Relaxed structures from a DFT study of interstitial H in amorphous In-Ga-Zn oxide (In:Ga:Zn = 1:1:2)

They can include metastable forms and reference structures, such as a clean host or a free molecule. Learned potentials proposed many of the starting structures, and made any amorphous part.

A periodic cell (Ga18HIn18O90Zn36, charge +1), relaxed in HSE06:
163
Lattice="12.801 0 0 0 12.801 0 0 0 12.801" pbc="T T T"
O 1.903 3.659 0.133
O 10.52 6.3 0.081
In 4.124 8.604 0.097
Zn 1.418 7.303 0.256
O 3.617 0.542 0.402
O 8.722 11.61 0.439
O 8.784 2.054 0.544
O 6.104 2.489 0.65
Zn 3.474 4.773 0.554
O 10.272 8.957 0.598
O 5.482 10.233 0.641
Zn 0.509 2.48 0.817
O 2.205 9.178 0.803
O 7.556 4.982 0.919
Zn 11.751 5.241 1.142
O 11.011 0.302 1.3
O 11.705 3.407 1.258
O 0.126 11.015 1.331
Zn 5.167 1.019 1.428
Ga 7.623 3.22 1.46
O 0.366 6.464 1.554
Zn 9.554 7.384 1.599
O 7.627 7.778 1.699
Zn 11.301 9.954 1.788
Ga 2.628 0.559 1.938
O 0.878 0.949 1.934
O 4.826 7.817 1.936
In 10.344 2.101 2.023
O 4.663 4.731 2.13
Zn 6.38 9.537 2.21
In 6.25 6.167 2.269
Zn 8.885 11.7 2.328
Ga 12.342 12.545 2.517
O 2.972 11.63 2.565
O 3.703 1.823 2.735
In 1.578 10.056 2.702
O 8.912 3.335 2.822
O 10.643 6.353 2.874
O 5.722 12.683 2.929
Ga 12.385 7.052 3.095
O 12.458 8.914 3.086
O 7.846 10.317 3.198
O 10.722 11.325 3.21
Ga 4.44 3.344 3.33
O 8.457 0.463 3.515
Ga 4.226 8.308 3.626
O 11.45 1.184 3.719
Ga 4.428 11.585 3.72
O 5.151 9.894 3.837
O 6.181 2.719 3.912
O 7.558 5.541 3.912
O 0.514 11.605 3.941
O 2.48 8.654 4.018
Ga 6.733 0.91 4.073
In 9.643 4.852 4.058
O 5.074 6.886 4.379
O 11.604 3.976 4.59
O 0.364 6.43 4.602
In 11.863 10.194 4.723
In 10.066 0.046 4.781
O 3.54 4.021 4.817
Ga 8.194 9.792 4.823
Ga 12.323 2.327 4.88
O 1.294 1.833 4.992
O 9.971 9.217 4.966
Zn 1.687 12.666 5.075
Zn 7.009 3.952 5.183
Zn 6.78 6.705 5.241
O 3.532 12.177 5.213
Zn 4.281 5.601 5.639
In 1.513 7.722 5.692
O 6.243 0.386 5.799
O 8.812 3.691 5.841
O 10.149 6.183 5.792
O 7.724 8.233 5.829
Ga 2.418 3.008 5.865
In 12.255 5.28 6.103
Ga 9.606 7.848 6.101
O 0.244 9.266 6.122
O 11.084 11.573 6.117
O 9.034 0.614 6.452
O 11.623 1.792 6.517
O 6.105 5.284 6.483
O 7.954 10.72 6.497
Zn 4.407 0.347 6.582
O 3.088 6.734 6.662
O 1.193 3.998 6.89
Ga 7.516 12.555 6.917
O 3.55 2.12 6.992
Zn 9.752 2.353 6.954
O 1.016 12.223 7.047
Zn 9.399 4.969 7.179
Zn 9.889 10.515 7.287
O 0.359 6.701 7.402
Zn 6.867 9.303 7.426
Zn 11.827 0.026 7.498
Zn 0.89 10.34 7.54
H 1.612 12.717 7.618
O 11.2 4.392 7.732
O 10.08 8.538 7.737
Zn 12.632 2.87 7.967
Zn 3.715 7.956 8.001
Zn 1.874 5.485 8.086
Zn 6.585 5.955 8.245
Zn 11.938 7.874 8.285
O 5.125 9.344 8.312
O 2.465 9.536 8.308
O 4.287 12.719 8.473
O 8.414 5.433 8.71
O 7.312 7.959 8.736
O 7.444 12.508 8.716
O 10.489 11.597 8.776
O 9.511 2.158 8.903
O 12.415 1.073 9.035
In 3.756 2.19 9.002
O 12.68 9.532 9.085
Zn 9.194 0.223 9.338
In 3.785 10.839 9.294
O 2.546 6.814 9.384
Zn 8.556 3.66 9.638
O 2.885 4.175 9.581
Zn 11.41 5.082 9.61
O 5.223 6.314 9.609
In 9.137 7.536 9.588
O 12.761 3.707 9.83
Zn 6.005 0.222 9.87
O 11.136 6.927 9.876
Ga 11.325 10.462 9.964
In 1.695 8.552 10.056
O 5.406 2.054 10.212
In 5.782 8.431 10.165
Zn 0.763 0.217 10.368
O 2.43 1.392 10.368
In 11.173 2.231 10.434
Ga 3.623 5.696 10.543
O 10.104 9.274 10.67
O 10.176 4.046 10.835
O 3.689 9.082 10.799
O 2.007 11.473 10.796
O 4.916 11.631 10.85
In 1.554 3.188 11.007
O 7.342 4.001 11.109
O 9.893 0.587 11.169
Zn 6.317 5.741 11.3
O 8.165 6.811 11.318
O 12.158 11.385 11.307
O 7.262 9.713 11.373
Zn 3.394 12.782 11.473
Ga 5.836 3.041 11.689
O 0.394 8.438 11.696
O 6.901 0.075 11.78
O 12.723 1.555 11.778
O 4.704 4.524 11.751
Zn 11.224 7.845 11.803
O 5.661 7.466 12.031
Ga 6.258 11.154 12.08
In 9.006 5.082 12.184
O 2.956 6.446 12.228
Zn 9.168 10.09 12.169
Zn 11.471 0.041 12.33
In 0.978 10.443 12.331
Ga 8.536 0.483 12.447
Zn 7.383 8.105 12.634

A periodic cell (Ga18HIn18O90Zn36, charge +1), relaxed in r2SCAN:
163
Lattice="12.801 0 0 0 12.801 0 0 0 12.801" pbc="T T T"
O 10.529 6.312 0.076
In 4.125 8.616 0.098
O 1.962 3.629 0.228
Zn 1.419 7.316 0.241
O 3.518 0.574 0.352
O 8.688 11.6 0.415
O 8.77 2.081 0.509
Zn 3.489 4.791 0.588
O 10.297 8.966 0.577
O 5.475 10.275 0.64
O 6.076 2.45 0.676
O 2.202 9.213 0.78
Zn 0.486 2.552 0.909
O 7.531 4.963 0.944
Zn 11.743 5.266 1.148
O 11.031 0.298 1.243
O 0.177 11.069 1.348
Zn 5.114 0.96 1.392
O 11.705 3.457 1.436
Ga 7.588 3.198 1.499
O 0.385 6.468 1.549
Zn 9.577 7.416 1.607
O 7.659 7.798 1.703
Zn 11.35 9.987 1.721
Ga 2.586 0.57 1.948
O 0.849 1.01 2.025
In 10.312 2.07 2.002
O 4.849 7.871 1.96
O 4.684 4.748 2.142
Zn 6.35 9.599 2.214
In 6.267 6.2 2.275
Zn 8.907 11.677 2.289
O 2.982 11.644 2.546
Ga 12.331 12.556 2.536
O 3.7 1.808 2.731
In 1.587 10.085 2.713
O 8.896 3.317 2.845
O 10.659 6.376 2.882
O 5.684 12.661 2.909
Ga 12.412 7.07 3.09
O 12.478 8.932 3.054
O 7.833 10.341 3.19
O 10.726 11.325 3.179
Ga 4.454 3.332 3.299
O 8.449 0.471 3.44
O 11.415 1.173 3.716
Ga 4.242 8.33 3.659
Ga 4.383 11.606 3.768
O 6.197 2.705 3.88
O 7.572 5.543 3.925
O 5.152 9.925 3.884
Ga 6.722 0.876 4.041
In 9.656 4.857 4.045
O 2.489 8.676 4.039
O 0.5 11.623 4.023
O 5.08 6.883 4.39
O 11.624 3.982 4.619
O 0.397 6.456 4.603
In 11.837 10.168 4.71
In 10.013 0.017 4.765
Ga 12.321 2.329 4.817
O 3.522 4.009 4.775
Ga 8.189 9.748 4.795
O 9.962 9.134 4.873
O 1.237 1.792 5.149
Zn 7.001 3.945 5.159
Zn 6.775 6.674 5.276
O 3.439 12.143 5.262
Zn 1.572 12.588 5.375
Zn 4.278 5.569 5.615
O 6.172 0.294 5.741
In 1.537 7.761 5.721
O 8.8 3.709 5.845
O 10.19 6.148 5.823
O 7.731 8.198 5.826
Ga 2.457 2.983 5.863
In 12.288 5.311 6.105
Ga 9.619 7.819 6.082
O 10.984 11.515 6.107
O 0.188 9.25 6.159
O 8.896 0.583 6.386
O 11.387 1.662 6.368
O 6.088 5.239 6.487
O 7.946 10.671 6.488
Zn 4.355 0.317 6.593
O 3.121 6.715 6.663
O 1.297 4.063 6.896
Ga 7.421 12.479 6.906
O 3.639 2.15 6.972
Zn 9.496 2.299 6.957
H 11.815 1.831 7.234
Zn 9.494 4.912 7.222
Zn 9.827 10.492 7.336
O 0.398 6.722 7.419
Zn 6.869 9.259 7.41
O 0.989 12.244 7.396
Zn 0.909 10.349 7.537
Zn 11.84 12.589 7.542
O 10.075 8.538 7.717
O 11.321 4.364 7.779
Zn 3.77 7.935 7.996
Zn 1.962 5.558 8.067
Zn 0.175 3.204 8.225
Zn 6.597 5.928 8.244
Zn 11.947 7.905 8.249
O 2.48 9.467 8.245
O 5.146 9.337 8.301
O 4.37 12.711 8.472
O 8.44 5.409 8.7
O 7.303 7.911 8.716
O 7.442 12.443 8.713
O 12.409 1.357 8.804
O 10.526 11.618 8.789
O 9.459 2.144 8.887
In 3.838 2.277 8.989
O 12.677 9.532 9.094
Zn 1.198 0.139 9.298
In 3.795 10.82 9.261
Zn 9.154 0.218 9.369
O 2.596 6.808 9.404
O 2.888 4.144 9.623
O 5.245 6.279 9.628
In 9.132 7.518 9.585
Zn 8.532 3.649 9.655
Zn 11.415 5.136 9.682
Zn 5.985 0.201 9.858
O 11.153 6.971 9.866
O 0.021 3.865 10.028
In 1.692 8.553 10.033
Ga 11.328 10.441 9.997
O 2.429 1.345 10.222
O 5.457 2.06 10.215
In 5.79 8.415 10.175
In 11.207 2.265 10.423
Ga 3.63 5.67 10.574
O 10.052 9.267 10.635
O 1.957 11.445 10.573
O 10.16 4.057 10.817
O 3.699 9.081 10.788
O 4.872 11.645 10.88
O 9.954 0.595 11.142
In 1.581 3.059 11.121
O 7.348 3.999 11.135
Zn 6.324 5.739 11.333
O 8.164 6.804 11.332
O 7.249 9.714 11.353
Zn 3.275 12.727 11.445
O 12.024 11.245 11.464
O 6.948 0.083 11.714
Ga 5.849 3.025 11.717
O 0.397 8.423 11.691
O 4.712 4.511 11.782
Zn 11.235 7.86 11.796
O 12.705 1.729 11.853
O 5.679 7.462 12.069
Zn 9.186 10.105 12.149
Ga 6.265 11.177 12.066
In 9.002 5.066 12.221
Zn 11.658 0.116 12.277
O 2.977 6.452 12.258
In 0.984 10.476 12.283
Ga 8.586 0.485 12.417
Zn 7.409 8.135 12.64

A periodic cell (Ga18HIn18O90Zn36, charge +1), relaxed in HSE06:
163
Lattice="12.801 0 0 0 12.801 0 0 0 12.801" pbc="T T T"
O 10.52 6.297 0.066
In 4.137 8.634 0.099
O 1.97 3.611 0.207
Zn 1.432 7.319 0.24
O 3.528 0.546 0.37
O 8.729 11.604 0.426
O 8.798 2.06 0.51
Zn 3.494 4.776 0.58
O 10.3 8.956 0.579
O 5.494 10.263 0.632
O 6.109 2.438 0.666
O 2.213 9.221 0.768
Zn 0.499 2.544 0.905
O 7.557 4.953 0.935
Zn 11.743 5.27 1.144
O 11.063 0.314 1.246
O 0.182 11.06 1.341
Zn 5.11 0.982 1.407
O 11.728 3.461 1.444
Ga 7.625 3.189 1.469
O 0.372 6.486 1.539
Zn 9.572 7.4 1.597
O 7.651 7.768 1.693
Zn 11.342 9.996 1.724
O 4.856 7.861 1.948
Ga 2.594 0.566 1.956
O 0.861 1.006 2.026
In 10.343 2.08 1.988
O 4.694 4.739 2.148
Zn 6.336 9.584 2.225
In 6.273 6.179 2.265
Zn 8.868 11.672 2.309
Ga 12.342 12.558 2.534
O 2.966 11.644 2.569
O 3.694 1.831 2.715
In 1.58 10.084 2.7
O 8.912 3.302 2.833
O 10.652 6.362 2.878
O 5.659 12.674 2.937
Ga 12.397 7.075 3.079
O 12.466 8.935 3.057
O 7.826 10.308 3.202
O 10.716 11.33 3.176
Ga 4.454 3.334 3.322
O 8.42 0.445 3.473
Ga 4.232 8.321 3.636
O 11.41 1.18 3.722
Ga 4.368 11.604 3.782
O 6.172 2.695 3.936
O 7.569 5.531 3.916
O 5.123 9.92 3.876
In 9.648 4.844 4.042
O 2.477 8.661 3.996
O 0.493 11.628 4.011
Ga 6.702 0.875 4.07
O 5.073 6.889 4.379
O 11.613 3.978 4.634
O 0.379 6.455 4.588
In 11.838 10.181 4.701
In 10.014 0.018 4.752
Ga 12.315 2.329 4.827
O 3.521 4.009 4.795
Ga 8.197 9.747 4.81
O 9.968 9.149 4.902
O 1.231 1.806 5.165
Zn 6.996 3.95 5.179
Zn 6.771 6.678 5.249
O 3.438 12.155 5.275
Zn 1.569 12.592 5.372
Zn 4.269 5.59 5.613
In 1.519 7.765 5.676
O 6.174 0.294 5.772
O 8.799 3.71 5.85
O 10.18 6.153 5.806
O 7.734 8.194 5.825
Ga 2.452 2.991 5.884
In 12.275 5.321 6.093
Ga 9.616 7.819 6.085
O 0.237 9.289 6.114
O 10.983 11.522 6.089
O 8.907 0.571 6.377
O 11.396 1.667 6.381
O 6.081 5.264 6.485
O 7.945 10.666 6.494
Zn 4.355 0.324 6.615
O 3.1 6.755 6.638
Zn 9.499 2.287 6.948
O 1.294 4.083 6.899
Ga 7.436 12.477 6.91
O 3.622 2.157 7.006
Zn 9.495 4.921 7.212
H 11.819 1.816 7.252
Zn 9.843 10.488 7.322
O 0.373 6.744 7.384
Zn 6.869 9.254 7.417
O 0.978 12.235 7.409
Zn 0.918 10.336 7.546
Zn 11.839 12.589 7.534
O 10.072 8.53 7.718
O 11.321 4.391 7.773
Zn 1.939 5.606 8.035
Zn 3.749 7.959 7.986
Zn 0.16 3.228 8.222
Zn 6.599 5.926 8.248
Zn 11.934 7.891 8.279
O 5.148 9.331 8.315
O 2.489 9.489 8.282
O 4.359 12.697 8.49
O 8.44 5.407 8.693
O 7.304 7.914 8.729
O 7.452 12.455 8.711
O 12.408 1.375 8.796
O 10.54 11.608 8.782
O 9.465 2.148 8.88
In 3.836 2.293 9.011
O 12.683 9.517 9.098
Zn 1.21 0.15 9.289
In 3.806 10.821 9.282
Zn 9.169 0.219 9.361
O 2.588 6.812 9.396
Zn 8.536 3.649 9.649
O 2.89 4.137 9.647
O 5.237 6.275 9.626
In 9.124 7.533 9.595
Zn 11.394 5.128 9.688
Zn 5.99 0.2 9.857
O 11.128 6.964 9.876
O 0.016 3.873 10.029
In 1.713 8.557 10.046
Ga 11.339 10.437 9.995
O 2.428 1.355 10.224
O 5.455 2.059 10.221
In 5.784 8.403 10.172
In 11.21 2.265 10.415
Ga 3.622 5.668 10.571
O 10.059 9.271 10.631
O 1.965 11.445 10.603
O 10.156 4.041 10.825
O 3.708 9.078 10.796
O 4.881 11.644 10.885
O 9.964 0.6 11.135
In 1.567 3.063 11.111
O 7.35 3.997 11.13
Zn 6.313 5.735 11.32
O 8.155 6.8 11.322
O 7.255 9.701 11.359
Zn 3.281 12.736 11.449
O 12.031 11.241 11.459
O 6.978 0.054 11.707
Ga 5.857 3.028 11.717
O 0.412 8.43 11.683
O 12.699 1.737 11.836
O 4.723 4.507 11.783
Zn 11.236 7.862 11.801
O 5.661 7.463 12.053
Ga 6.273 11.164 12.054
In 8.996 5.076 12.196
O 2.968 6.431 12.245
Zn 9.192 10.1 12.154
Zn 11.663 0.117 12.269
In 0.982 10.474 12.281
Ga 8.605 0.471 12.415
Zn 7.387 8.118 12.637

A periodic cell (Ga18HIn18O90Zn36, charge -1), relaxed in r2SCAN:
163
Lattice="12.801 0 0 0 12.801 0 0 0 12.801" pbc="T T T"
O 1.951 3.633 0.113
O 10.536 6.305 0.101
In 4.075 8.566 0.098
O 3.59 0.524 0.343
Zn 1.4 7.259 0.299
O 8.675 11.59 0.419
O 8.755 2.064 0.525
O 6.081 2.512 0.645
Zn 3.481 4.76 0.566
O 10.304 8.948 0.631
O 5.44 10.252 0.603
Zn 0.514 2.542 0.873
O 7.553 4.987 0.93
O 2.16 9.119 0.886
Zn 11.728 5.262 1.215
O 11.027 0.287 1.255
Zn 5.156 0.993 1.345
O 11.718 3.437 1.4
Ga 7.6 3.224 1.487
O 0.109 10.998 1.457
O 0.393 6.425 1.638
Zn 9.568 7.401 1.621
O 7.648 7.809 1.676
Ga 2.614 0.544 1.91
O 0.868 0.955 1.939
Zn 11.285 9.926 1.873
In 10.324 2.066 2.008
O 4.838 7.868 1.98
O 4.675 4.755 2.118
Zn 6.342 9.592 2.184
In 6.263 6.207 2.252
Zn 8.934 11.684 2.289
O 2.984 11.619 2.537
Ga 12.333 12.542 2.543
O 3.711 1.831 2.662
O 8.914 3.343 2.821
In 1.582 10.052 2.786
O 10.665 6.368 2.899
O 5.72 12.689 2.866
Ga 12.427 7.051 3.179
O 12.465 8.906 3.163
O 7.819 10.36 3.172
O 10.708 11.333 3.228
Ga 4.444 3.342 3.288
O 8.487 0.511 3.398
O 11.443 1.177 3.716
Ga 4.222 8.337 3.687
Ga 4.418 11.625 3.719
O 6.209 2.737 3.835
O 7.557 5.566 3.908
O 5.153 9.932 3.85
Ga 6.765 0.914 3.989
O 0.507 11.599 4.002
In 9.659 4.854 4.062
O 2.489 8.683 4.167
O 5.053 6.901 4.435
O 11.615 3.977 4.597
O 0.423 6.448 4.687
In 10.015 0.069 4.777
O 3.529 4.022 4.762
O 9.96 9.159 4.85
Ga 8.199 9.8 4.79
In 11.863 10.205 4.812
Ga 12.332 2.318 4.871
O 1.301 1.834 4.967
Zn 7.01 3.954 5.151
O 3.517 12.224 5.202
Zn 6.774 6.706 5.261
Zn 1.616 12.627 5.29
O 6.269 0.367 5.692
Zn 4.272 5.561 5.653
Ga 2.413 3.014 5.842
O 8.807 3.712 5.826
O 10.16 6.183 5.811
O 7.721 8.242 5.818
In 1.545 7.733 5.891
In 12.268 5.265 6.137
Ga 9.621 7.862 6.071
O 10.904 11.546 6.116
O 0.08 9.152 6.283
O 8.946 0.72 6.397
Zn 4.439 0.462 6.474
O 11.61 1.766 6.503
O 6.115 5.26 6.483
O 7.938 10.736 6.466
O 3.093 6.58 6.771
O 3.621 2.208 6.945
O 1.179 3.959 6.899
Ga 7.482 12.583 6.918
Zn 9.774 2.387 6.962
O 0.845 12.168 7.003
Zn 9.378 4.981 7.184
Zn 6.87 9.311 7.399
Zn 9.803 10.529 7.365
Zn 11.867 12.764 7.445
O 0.352 6.632 7.498
Zn 0.961 10.383 7.539
O 11.164 4.336 7.725
O 10.059 8.561 7.719
Zn 12.648 2.799 7.947
O 2.457 9.27 8.15
Zn 1.845 5.38 8.192
Zn 6.556 5.993 8.242
Zn 3.768 7.738 8.172
Zn 11.974 7.96 8.228
O 4.71 0.078 8.338
O 5.138 9.387 8.264
H 2.329 11.872 8.649
O 8.382 5.437 8.707
O 7.28 7.955 8.721
O 7.547 12.444 8.719
O 10.516 11.585 8.811
O 9.527 2.163 8.907
O 12.43 1.035 9.05
In 3.867 2.154 8.971
In 3.842 10.941 8.966
O 12.708 9.573 9.148
Zn 9.255 0.23 9.352
O 5.117 6.41 9.534
O 2.42 6.724 9.526
Zn 8.584 3.669 9.638
O 2.919 4.099 9.618
Zn 11.484 5.093 9.568
In 9.13 7.517 9.557
Zn 1.148 12.777 9.616
O 0.017 3.7 9.77
O 11.149 6.923 9.821
Zn 6.081 0.237 9.853
Ga 11.306 10.435 10.012
In 1.708 8.615 10.062
O 5.525 2.104 10.193
In 5.764 8.54 10.176
O 2.515 1.265 10.287
In 11.216 2.244 10.435
Ga 3.583 5.666 10.591
O 10.055 9.199 10.648
O 4.882 11.591 10.735
O 10.212 4.08 10.815
O 3.685 9.068 10.795
In 1.555 2.999 11.003
O 1.779 11.398 10.978
O 7.368 4.056 11.1
O 9.929 0.604 11.178
Zn 6.33 5.806 11.284
O 8.174 6.82 11.322
O 7.263 9.744 11.328
Zn 3.291 12.541 11.498
O 11.773 11.115 11.633
Ga 5.871 3.076 11.681
O 4.748 4.577 11.747
O 0.379 8.336 11.724
O 6.886 0.085 11.765
Zn 11.233 7.798 11.761
O 12.705 1.717 11.87
O 5.694 7.498 12.041
Ga 6.222 11.158 12.024
In 9.021 5.082 12.193
Zn 9.319 10.143 12.176
Zn 11.652 0.1 12.276
O 2.999 6.46 12.325
Ga 8.555 0.471 12.427
In 0.802 10.351 12.436
Zn 7.431 8.182 12.607

A periodic cell (Ga18HIn18O90Zn36, charge -1), relaxed in HSE06:
163
Lattice="12.801 0 0 0 12.801 0 0 0 12.801" pbc="T T T"
O 1.937 3.63 0.102
O 10.532 6.272 0.08
In 4.095 8.566 0.116
Zn 1.417 7.256 0.312
O 3.592 0.52 0.365
O 8.716 11.568 0.43
O 8.765 2.007 0.534
O 6.106 2.503 0.624
Zn 3.483 4.749 0.555
O 5.46 10.238 0.582
O 10.429 8.902 0.688
Zn 0.515 2.525 0.862
O 7.586 4.968 0.908
O 2.17 9.112 0.897
Zn 11.725 5.249 1.212
O 11.054 0.279 1.261
Zn 5.15 1.017 1.354
Ga 7.634 3.206 1.446
O 11.722 3.422 1.394
O 0.112 10.973 1.485
O 0.375 6.432 1.631
Zn 9.566 7.373 1.586
O 7.66 7.805 1.595
Ga 2.621 0.554 1.923
O 0.874 0.948 1.944
In 10.34 2.054 1.995
O 4.865 7.862 1.995
Zn 11.309 9.894 1.988
O 4.695 4.764 2.113
In 6.297 6.204 2.182
Zn 6.345 9.585 2.176
Zn 8.907 11.682 2.313
Ga 12.343 12.538 2.549
O 2.977 11.631 2.558
O 3.706 1.862 2.654
O 8.925 3.327 2.8
In 1.596 10.055 2.793
O 10.656 6.349 2.89
O 5.713 12.711 2.881
Ga 12.41 7.036 3.174
O 12.493 8.889 3.236
O 7.83 10.319 3.181
Ga 4.45 3.362 3.295
O 10.704 11.336 3.253
O 8.475 0.491 3.428
O 11.441 1.178 3.716
Ga 4.231 8.349 3.689
Ga 4.419 11.639 3.723
O 5.143 9.949 3.833
O 6.192 2.737 3.87
O 7.551 5.572 3.867
Ga 6.761 0.926 4.002
In 9.649 4.839 4.049
O 0.509 11.597 4.003
O 2.493 8.685 4.152
O 5.031 6.949 4.495
O 11.604 3.973 4.596
O 0.41 6.412 4.667
In 10.027 0.072 4.774
O 3.527 4.034 4.767
Ga 8.217 9.799 4.805
Ga 12.332 2.321 4.864
O 9.982 9.184 4.894
In 11.89 10.225 4.851
O 1.301 1.848 4.97
Zn 7.004 3.967 5.155
Zn 6.775 6.712 5.222
O 3.531 12.247 5.205
Zn 1.627 12.632 5.291
O 6.281 0.383 5.706
Zn 4.267 5.581 5.658
Ga 2.409 3.027 5.842
O 8.808 3.716 5.809
O 10.155 6.189 5.793
In 1.514 7.712 5.827
O 7.738 8.236 5.807
In 12.256 5.252 6.129
Ga 9.626 7.863 6.08
O 10.913 11.562 6.121
O 0.118 9.157 6.287
O 8.96 0.712 6.387
Zn 4.451 0.507 6.464
O 11.617 1.774 6.494
O 6.116 5.273 6.468
O 7.935 10.733 6.472
O 3.058 6.612 6.749
O 1.172 3.968 6.893
Ga 7.496 12.586 6.912
O 3.615 2.239 6.96
Zn 9.777 2.383 6.955
O 0.855 12.155 6.991
Zn 9.375 4.99 7.163
Zn 6.865 9.295 7.399
Zn 9.811 10.531 7.356
Zn 11.896 12.78 7.43
O 0.333 6.63 7.47
Zn 0.965 10.385 7.563
O 11.155 4.333 7.71
O 10.06 8.559 7.727
Zn 12.642 2.81 7.946
Zn 3.724 7.803 8.112
Zn 1.841 5.411 8.173
Zn 6.563 5.987 8.234
Zn 11.973 7.941 8.25
O 2.473 9.345 8.222
O 5.119 9.378 8.25
O 4.692 0.085 8.325
O 8.385 5.42 8.694
O 7.266 7.929 8.701
O 7.543 12.473 8.708
O 10.518 11.56 8.823
H 2.303 11.879 8.754
O 9.53 2.155 8.902
In 3.86 10.978 8.938
O 12.413 1.044 9.048
In 3.852 2.165 8.978
O 12.714 9.553 9.172
Zn 9.262 0.218 9.347
O 2.447 6.756 9.5
Zn 8.574 3.66 9.625
O 2.9 4.119 9.616
Zn 11.441 5.074 9.558
O 5.136 6.377 9.557
In 9.108 7.543 9.562
Zn 1.122 0.018 9.684
Zn 6.072 0.247 9.846
O 12.797 3.699 9.776
O 11.119 6.909 9.814
Ga 11.296 10.397 10.002
In 1.736 8.619 10.092
O 5.514 2.112 10.178
In 5.709 8.494 10.16
O 2.506 1.31 10.299
In 11.205 2.238 10.429
Ga 3.582 5.672 10.581
O 10.054 9.178 10.684
O 4.827 11.627 10.726
O 10.196 4.057 10.815
O 3.674 9.067 10.843
In 1.541 3.033 10.996
O 7.362 4.049 11.093
O 1.669 11.479 11.093
O 9.934 0.594 11.176
O 7.137 9.712 11.2
Zn 6.318 5.8 11.277
O 8.166 6.819 11.299
Zn 3.251 12.555 11.519
O 6.902 0.032 11.743
Ga 5.866 3.077 11.669
O 4.735 4.557 11.741
Zn 11.248 7.752 11.744
O 0.393 8.333 11.723
O 11.664 11.061 11.682
O 12.696 1.71 11.848
Ga 6.19 11.122 11.958
O 5.679 7.47 12.057
In 9.008 5.097 12.15
Zn 11.66 0.102 12.271
O 2.986 6.439 12.308
Zn 9.697 10.257 12.292
Ga 8.555 0.43 12.417
Zn 7.426 8.247 12.527
In 0.759 10.318 12.471
